Relaxed structures from a DFT study of NEt3 adsorbed on amorphous Si2N2O with 1.7 NH2, 3.4 OH and 3.4 NH per nm²

They can include metastable forms and reference structures, such as a clean host or a free molecule. Learned potentials proposed many of the starting structures, and made any amorphous part.

A slab (C6H39N39O18Si35), relaxed in r2SCAN+rVV10 with the first 43 atoms held:
137
Lattice="10.922 0 0 0.0679 10.7905 0 0 0 33" pbc="T T F"
H 0.708 9.594 5
H 10.115 7.177 5.79
N 0.896 10.101 5.853
H 7.609 5.787 5.981
H 4.85 7.588 6.139
H 3.106 3.447 6.18
H 0.412 4.178 6.151
H 6.426 8.573 6.28
H 3.903 5.499 6.486
H 7.761 3.693 6.649
O 9.733 1.228 6.785
H 4.053 0.94 6.923
N 7.094 8.241 6.956
Si 10.594 10.637 6.956
N 2.712 3.195 7.079
Si 4.576 6.609 7.206
Si 7.427 6.565 7.23
Si 10.137 7.73 7.165
N 9.49 9.339 7.226
N 7.232 0.273 7.261
Si 1.631 9.395 7.302
H 3.095 9.39 7.338
N 7.762 3.068 7.436
Si 1.142 3.917 7.402
H 6.286 0.528 7.525
Si 8.35 1.5 7.583
N 0.922 7.84 7.628
Si 3.59 1.934 7.909
Si 7.85 9.495 7.861
N 6.018 6.035 8.082
N 8.939 6.819 8.06
N 0.775 10.541 8.269
N 3.588 7.161 8.469
O 0.424 2.97 8.571
N 1.164 5.246 8.554
Si 1.85 6.815 8.665
O 4.874 2.335 8.835
O 2.588 1.441 9.069
Si 8.107 3.356 9.133
N 8.503 1.684 9.304
N 9.365 4.446 9.44
Si 9.002 6.091 9.548
Si 0.161 4.258 9.594
Si 1.457 0.441 9.608
N 7.647 9.664 9.614
Si 6.162 5.466 9.727
N 6.686 3.828 9.954
Si 3.833 7.175 10.187
Si 7.762 0.542 10.261
Si 5.566 2.567 10.292
O 10.335 6.606 10.295
N 2.102 7.255 10.347
O 2.448 10.037 10.272
N 7.522 6.313 10.378
O 4.796 5.891 10.497
N 0.427 1.042 10.885
N 6.269 1.117 10.99
O 4.389 8.375 11.136
Si 1.803 8.78 11.064
N 0.132 9.108 11.063
O 4.582 3.365 11.287
N 0.416 4.021 11.324
Si 7.948 9.216 11.328
N 8.793 10.732 11.541
Si 10.418 7.644 11.552
Si 10.461 10.611 11.674
Si 0.823 2.419 11.868
Si 8 6.42 12.017
N 8.82 7.921 11.972
N 2.441 2.232 12.33
N 6.629 9.336 12.432
Si 5.925 0.181 12.476
Si 3.671 3.376 12.593
Si 10.737 5.082 12.713
N 0.358 6.751 12.708
N 2.307 8.681 12.716
Si 3.985 8.976 12.653
N 8.981 5.168 12.75
N 4.307 10.683 12.76
O 3.181 4.826 13.102
N 6.839 6.446 13.246
O 10.9 2.14 13.269
O 10.724 10.456 13.3
Si 3.241 1.129 13.409
O 6.836 3.683 13.748
Si 6.438 8.085 13.722
O 6.573 0.998 13.754
Si 1.373 7.677 13.776
N 4.365 2.426 13.871
Si 7.671 5.068 13.948
N 4.759 8.197 13.946
N 0.61 4.568 14.147
Si 0.33 0.861 14.223
Si 6.019 2.412 14.357
H 4.227 7.434 14.361
N 2.016 0.662 14.516
H 0.346 3.67 14.519
Si 2.245 5.011 14.458
H 10.765 9.066 14.552
N 2.349 6.678 14.781
O 0.526 8.489 14.919
O 7.332 8.383 15.036
H 2.269 10.664 15.128
H 3.405 3.419 15.429
H 9.533 0.836 15.62
N 8.004 5.297 15.602
O 10.489 0.942 15.652
O 2.819 4.142 15.707
H 8.243 6.257 15.829
H 2.173 6.9 15.755
H 6.874 8.763 15.866
N 6.291 2.509 16.041
H 5.423 10.777 15.992
H 8.642 4.66 16.06
H 4.392 9.405 16.247
H 6.495 3.441 16.382
H 5.275 6.867 16.589
H 5.691 2.026 16.691
C 5.052 10.101 16.768
H 8.918 9.134 16.873
H 7.258 0.298 17.118
N 6.224 9.34 17.231
H 3.405 0.653 17.365
H 3.923 7.656 17.418
C 4.92 7.234 17.554
C 4.209 0.08 17.833
C 8.641 9.554 17.841
C 7.273 10.217 17.777
C 5.895 8.238 18.144
H 9.392 10.297 18.114
H 4.824 6.378 18.222
H 4.841 0.781 18.383
H 6.831 7.726 18.371
H 8.686 8.76 18.588
H 3.819 10.2 18.562
H 6.991 10.587 18.776
H 5.511 8.629 19.101

A slab (C6H39N39O18Si35), relaxed in r2SCAN+rVV10 with the first 43 atoms held:
137
Lattice="10.922 0 0 0.0679 10.7905 0 0 0 33" pbc="T T F"
H 0.708 9.594 5
H 10.115 7.177 5.79
N 0.896 10.101 5.853
H 7.609 5.787 5.981
H 4.85 7.588 6.139
H 3.106 3.447 6.18
H 0.412 4.178 6.151
H 6.426 8.573 6.28
H 3.903 5.499 6.486
H 7.761 3.693 6.649
O 9.733 1.228 6.785
H 4.053 0.94 6.923
N 7.094 8.241 6.956
Si 10.594 10.637 6.956
N 2.712 3.195 7.079
Si 4.576 6.609 7.206
Si 7.427 6.565 7.23
Si 10.137 7.73 7.165
N 9.49 9.339 7.226
N 7.232 0.273 7.261
Si 1.631 9.395 7.302
H 3.095 9.39 7.338
N 7.762 3.068 7.436
Si 1.142 3.917 7.402
H 6.286 0.528 7.525
Si 8.35 1.5 7.583
N 0.922 7.84 7.628
Si 3.59 1.934 7.909
Si 7.85 9.495 7.861
N 6.018 6.035 8.082
N 8.939 6.819 8.06
N 0.775 10.541 8.269
N 3.588 7.161 8.469
O 0.424 2.97 8.571
N 1.164 5.246 8.554
Si 1.85 6.815 8.665
O 4.874 2.335 8.835
O 2.588 1.441 9.069
Si 8.107 3.356 9.133
N 8.503 1.684 9.304
N 9.365 4.446 9.44
Si 9.002 6.091 9.548
Si 0.161 4.258 9.594
Si 1.458 0.44 9.607
N 7.65 9.655 9.614
Si 6.161 5.466 9.729
N 6.687 3.828 9.955
Si 3.833 7.177 10.187
Si 7.763 0.535 10.252
Si 5.568 2.562 10.289
O 10.336 6.606 10.294
N 2.103 7.26 10.347
O 2.45 10.037 10.269
N 7.521 6.311 10.39
O 4.795 5.891 10.499
N 0.427 1.042 10.881
N 6.265 1.104 10.968
O 4.393 8.377 11.135
Si 1.805 8.785 11.069
N 0.133 9.11 11.072
O 4.602 3.355 11.303
N 0.429 4.019 11.318
Si 7.958 9.212 11.329
N 8.795 10.731 11.533
Si 10.427 7.641 11.555
Si 10.462 10.615 11.674
Si 0.835 2.416 11.862
Si 8.004 6.415 12.031
N 8.827 7.916 11.977
N 2.452 2.215 12.32
N 6.642 9.339 12.44
Si 5.931 0.186 12.464
Si 3.677 3.362 12.6
N 8.989 5.147 12.734
Si 10.754 5.075 12.699
N 0.368 6.744 12.706
N 2.307 8.695 12.718
Si 3.984 8.977 12.653
N 4.319 10.682 12.773
O 3.17 4.802 13.1
O 10.9 2.157 13.258
N 6.896 6.454 13.313
O 10.709 10.48 13.304
Si 3.24 1.122 13.419
O 6.613 1.037 13.695
Si 6.445 8.095 13.724
Si 1.384 7.674 13.786
N 4.358 2.419 13.891
O 6.731 3.767 13.928
N 4.769 8.192 13.936
Si 7.743 5.043 13.981
Si 0.321 0.887 14.225
N 0.599 4.582 14.152
H 4.25 7.412 14.332
Si 6.006 2.377 14.395
N 2.001 0.677 14.515
H 0.338 3.685 14.528
Si 2.24 5.022 14.462
H 10.816 9.137 14.465
N 2.352 6.674 14.758
O 0.493 8.501 14.883
O 7.272 8.516 15.076
H 2.261 10.737 15.19
H 3.341 3.369 15.397
H 7.877 7.846 15.409
N 8.405 5.207 15.538
H 9.534 0.898 15.646
H 9.395 5.416 15.589
O 10.493 0.978 15.656
O 2.801 4.12 15.698
H 2.662 7.038 15.681
H 4.938 5.756 16.042
H 4.047 9.759 15.981
N 6.295 2.212 16.07
H 8.149 4.534 16.246
H 6.169 1.295 16.474
H 5.937 2.917 16.7
H 0.723 6.924 16.998
H 5.317 8.046 16.963
C 3.892 9.995 17.039
H 3.363 0.19 17.127
C 5.221 5.933 17.084
H 6.309 5.888 17.151
N 3.334 7.568 17.364
H 1.966 9.125 17.398
C 4.767 7.308 17.546
H 4.878 10.052 17.504
H 4.802 5.123 17.682
C 3 8.957 17.707
H 2.767 5.624 17.812
C 1.028 6.838 18.043
C 2.53 6.629 18.162
H 0.516 5.98 18.482
H 5.045 7.453 18.607
H 0.685 7.73 18.568
H 3.037 9.096 18.803
H 2.834 6.69 19.224

A slab (C6H39N39O18Si35), relaxed in r2SCAN+rVV10 with the first 43 atoms held:
137
Lattice="10.922 0 0 0.0679 10.7905 0 0 0 33" pbc="T T F"
H 0.708 9.594 5
H 10.115 7.177 5.79
N 0.896 10.101 5.853
H 7.609 5.787 5.981
H 4.85 7.588 6.139
H 3.106 3.447 6.18
H 0.412 4.178 6.151
H 6.426 8.573 6.28
H 3.903 5.499 6.486
H 7.761 3.693 6.649
O 9.733 1.228 6.785
H 4.053 0.94 6.923
N 7.094 8.241 6.956
Si 10.594 10.637 6.956
N 2.712 3.195 7.079
Si 4.576 6.609 7.206
Si 7.427 6.565 7.23
Si 10.137 7.73 7.165
N 9.49 9.339 7.226
N 7.232 0.273 7.261
Si 1.631 9.395 7.302
H 3.095 9.39 7.338
N 7.762 3.068 7.436
Si 1.142 3.917 7.402
H 6.286 0.528 7.525
Si 8.35 1.5 7.583
N 0.922 7.84 7.628
Si 3.59 1.934 7.909
Si 7.85 9.495 7.861
N 6.018 6.035 8.082
N 8.939 6.819 8.06
N 0.775 10.541 8.269
N 3.588 7.161 8.469
O 0.424 2.97 8.571
N 1.164 5.246 8.554
Si 1.85 6.815 8.665
O 4.874 2.335 8.835
O 2.588 1.441 9.069
Si 8.107 3.356 9.133
N 8.503 1.684 9.304
N 9.365 4.446 9.44
Si 9.002 6.091 9.548
Si 0.161 4.258 9.594
Si 1.46 0.439 9.608
N 7.65 9.659 9.611
Si 6.163 5.466 9.729
N 6.686 3.828 9.954
Si 3.834 7.173 10.187
Si 7.764 0.537 10.254
Si 5.567 2.565 10.29
O 10.339 6.604 10.288
N 2.103 7.253 10.348
O 2.455 10.035 10.27
N 7.522 6.314 10.387
O 4.795 5.887 10.498
N 0.435 1.04 10.886
N 6.265 1.107 10.971
O 4.388 8.371 11.141
Si 1.809 8.78 11.065
N 0.139 9.107 11.06
O 4.594 3.356 11.301
N 0.422 4.016 11.322
Si 7.957 9.213 11.321
Si 10.427 7.642 11.545
N 8.799 10.731 11.532
Si 10.466 10.609 11.672
Si 0.832 2.415 11.871
Si 8.003 6.426 12.029
N 8.83 7.922 11.967
N 2.45 2.229 12.341
N 6.636 9.334 12.421
Si 5.927 0.177 12.457
Si 3.683 3.369 12.608
Si 10.739 5.075 12.704
N 8.982 5.16 12.738
N 0.361 6.744 12.702
N 2.308 8.675 12.719
Si 3.986 8.969 12.661
N 4.313 10.678 12.767
O 3.186 4.818 13.113
O 10.902 2.135 13.267
N 6.884 6.471 13.3
O 10.725 10.45 13.297
Si 3.246 1.122 13.422
O 6.602 1.011 13.703
Si 6.451 8.12 13.733
O 6.757 3.739 13.789
Si 1.374 7.668 13.774
N 4.369 2.418 13.893
Si 7.7 5.058 13.961
N 4.764 8.19 13.951
N 0.603 4.566 14.143
Si 0.326 0.856 14.222
H 4.243 7.411 14.348
Si 6.034 2.391 14.352
N 2.011 0.652 14.516
H 0.317 3.684 14.537
Si 2.238 5 14.461
H 10.763 9.059 14.546
N 2.345 6.669 14.787
O 0.515 8.472 14.915
O 7.307 8.571 15.031
H 2.263 10.652 15.126
H 3.357 3.378 15.435
H 9.523 0.835 15.609
O 10.48 0.933 15.648
N 8.172 5.151 15.589
O 2.796 4.123 15.711
H 8.871 5.841 15.828
H 2.148 6.893 15.756
H 6.871 8.369 15.917
N 6.41 2.35 16.019
H 8.354 4.277 16.064
H 5.354 5.97 16.095
H 5.341 10.327 16.051
H 6.142 1.536 16.551
H 6.235 3.189 16.553
H 4.228 8.22 16.861
H 3.806 10.568 16.904
C 4.843 10.246 17.021
H 8.896 8.308 17.094
C 5.162 5.928 17.169
H 4.119 6.186 17.347
H 5.278 4.892 17.489
N 6.208 8.19 17.468
C 4.876 8.81 17.51
H 5.237 0.141 17.733
H 7.136 6.368 17.824
C 6.141 6.797 17.936
H 7.179 9.977 17.872
C 8.61 8.425 18.141
C 7.189 8.955 18.253
H 4.464 8.748 18.533
H 9.297 9.141 18.595
H 8.746 7.473 18.654
H 5.89 6.784 19.013
H 6.874 8.998 19.311

A slab (C6H39N39O18Si35), relaxed in r2SCAN+rVV10 with the first 43 atoms held:
137
Lattice="10.922 0 0 0.0679 10.7905 0 0 0 33" pbc="T T F"
H 0.708 9.594 5
H 10.115 7.177 5.79
N 0.896 10.101 5.853
H 7.609 5.787 5.981
H 4.85 7.588 6.139
H 3.106 3.447 6.18
H 0.412 4.178 6.151
H 6.426 8.573 6.28
H 3.903 5.499 6.486
H 7.761 3.693 6.649
O 9.733 1.228 6.785
H 4.053 0.94 6.923
N 7.094 8.241 6.956
Si 10.594 10.637 6.956
N 2.712 3.195 7.079
Si 4.576 6.609 7.206
Si 7.427 6.565 7.23
Si 10.137 7.73 7.165
N 9.49 9.339 7.226
N 7.232 0.273 7.261
Si 1.631 9.395 7.302
H 3.095 9.39 7.338
N 7.762 3.068 7.436
Si 1.142 3.917 7.402
H 6.286 0.528 7.525
Si 8.35 1.5 7.583
N 0.922 7.84 7.628
Si 3.59 1.934 7.909
Si 7.85 9.495 7.861
N 6.018 6.035 8.082
N 8.939 6.819 8.06
N 0.775 10.541 8.269
N 3.588 7.161 8.469
O 0.424 2.97 8.571
N 1.164 5.246 8.554
Si 1.85 6.815 8.665
O 4.874 2.335 8.835
O 2.588 1.441 9.069
Si 8.107 3.356 9.133
N 8.503 1.684 9.304
N 9.365 4.446 9.44
Si 9.002 6.091 9.548
Si 0.161 4.258 9.594
Si 1.458 0.441 9.607
N 7.65 9.655 9.613
Si 6.161 5.466 9.729
N 6.687 3.828 9.954
Si 3.833 7.178 10.188
Si 7.763 0.535 10.252
Si 5.568 2.563 10.29
O 10.336 6.607 10.292
N 2.103 7.26 10.347
O 2.45 10.037 10.271
N 7.521 6.31 10.388
O 4.795 5.892 10.499
N 0.428 1.043 10.882
N 6.265 1.105 10.968
O 4.391 8.377 11.139
Si 1.805 8.785 11.071
N 0.133 9.109 11.072
O 4.603 3.36 11.303
N 0.427 4.018 11.319
Si 7.959 9.211 11.328
N 8.796 10.731 11.533
Si 10.426 7.639 11.554
Si 10.463 10.616 11.674
Si 0.836 2.416 11.863
Si 8.002 6.413 12.028
N 8.826 7.914 11.975
N 2.455 2.218 12.32
N 6.642 9.34 12.438
Si 5.932 0.187 12.463
Si 3.678 3.367 12.601
N 8.987 5.148 12.738
Si 10.754 5.074 12.7
N 0.369 6.741 12.702
N 2.305 8.695 12.722
Si 3.982 8.979 12.656
N 4.32 10.684 12.772
O 3.171 4.805 13.105
O 10.907 2.156 13.263
N 6.885 6.449 13.301
O 10.714 10.482 13.303
Si 3.244 1.126 13.417
O 6.616 1.038 13.693
Si 6.447 8.094 13.716
Si 1.376 7.673 13.787
N 4.362 2.423 13.888
O 6.738 3.767 13.947
N 4.771 8.198 13.942
Si 7.739 5.052 13.984
Si 0.329 0.883 14.227
N 0.599 4.582 14.153
H 4.251 7.415 14.331
Si 6.007 2.375 14.398
H 10.785 9.124 14.449
N 2.01 0.678 14.517
H 0.338 3.685 14.531
Si 2.24 5.027 14.469
N 2.344 6.679 14.764
O 0.464 8.492 14.871
O 7.303 8.508 15.052
H 2.269 10.722 15.177
H 3.343 3.381 15.415
H 7.846 7.8 15.416
N 8.396 5.257 15.54
H 9.389 5.453 15.581
H 9.546 0.87 15.652
O 10.503 0.968 15.66
O 2.808 4.136 15.708
H 2.655 7.036 15.692
H 4.995 5.92 15.989
N 6.284 2.195 16.075
H 3.684 9.495 16.145
H 8.136 4.606 16.266
H 6.171 1.274 16.473
H 5.924 2.892 16.711
H 5.338 8.238 16.782
H 2.038 9.315 16.754
C 5.204 6.121 17.043
C 3.092 9.219 17.026
H 6.277 6 17.206
H 0.751 7.071 17.17
N 3.362 7.794 17.247
C 4.796 7.537 17.421
H 4.676 5.366 17.628
H 3.129 0.404 17.879
C 1.076 7.38 18.165
C 3.419 10.167 18.178
H 2.804 6.131 18.34
C 2.575 7.199 18.333
H 0.764 8.415 18.308
H 5.104 7.742 18.46
H 4.473 10.118 18.455
H 0.553 6.773 18.906
H 2.824 9.949 19.066
H 2.897 7.596 19.311
